Y2Sc2Ge2N (I4/mmm)

The starting structure is a guess, made by putting other elements into another crystal's structure, and relaxing or resizing it with learned potentials.

The geometry is from r2SCAN (VASP, 520 eV cutoff) under symmetry constraints. Single-point runs followed with MS0 (VASP). Values from PBEsol (VASP) and the machine-learned potential PET-OMAD-S follow a separate relaxation.

Computing times, on virtual CPUs of a shared Intel Xeon server
Method | k-points | One run
r2SCAN (VASP) | 9×9×9 | not given
r2SCAN (GPAW) | 9×9×9 | 35 min on 8 CPUs
PBEsol (VASP) | 9×9×9 | not given
MS2 (VASP) | 9×9×9 | not given
MS0 (VASP) | 9×9×9 | not given
PET-OMAD-S | n/a | under 1 s on 1 CPU
One run is the wall time to compute the 7-atom cell from scratch, at fixed geometry with those k-points, plus any analysis of its bands, orbitals and charges, which differs between methods.

MS0 is the first meta-GGA “made simple”. The density of states is a broadened average over interpolated bands, and can be 20% or more from the value at the Fermi level itself.

The crystal is tetragonal (I4/mmm). Its primitive cell in fractional coordinates:
a, b, c = 4.305, 4.305, 8.152 Å; α, β, γ = 105.31°, 74.69°, 90°
N 0 0 0
Sc 0.5 0 0
Sc 0 0.5 0
Ge 0.3664 0.6336 0.2673
Ge 0.6336 0.3664 0.7327
Y 0.1676 0.8324 0.6649
Y 0.8324 0.1676 0.3351

Property | r2SCAN | PBEsol | PET-OMAD-S | MS0
Formation energy (eV/atom) | −1.360 | −1.285 | −1.306 | n/a
Volume per atom (Å³) | 20.02 | 19.44 | 19.41 | n/a
Bulk modulus (GPa) | n/a | n/a | 92 | n/a
Density of states at E_F (states/eV per atom) | 0.79 | 0.79 | n/a | 0.72

It has no band gap in r2SCAN, and the states at the Fermi level are mainly Sc d and Y d.

At 0 K, PET-OMAD-S finds no imaginary vibration in a supercell of 28 atoms.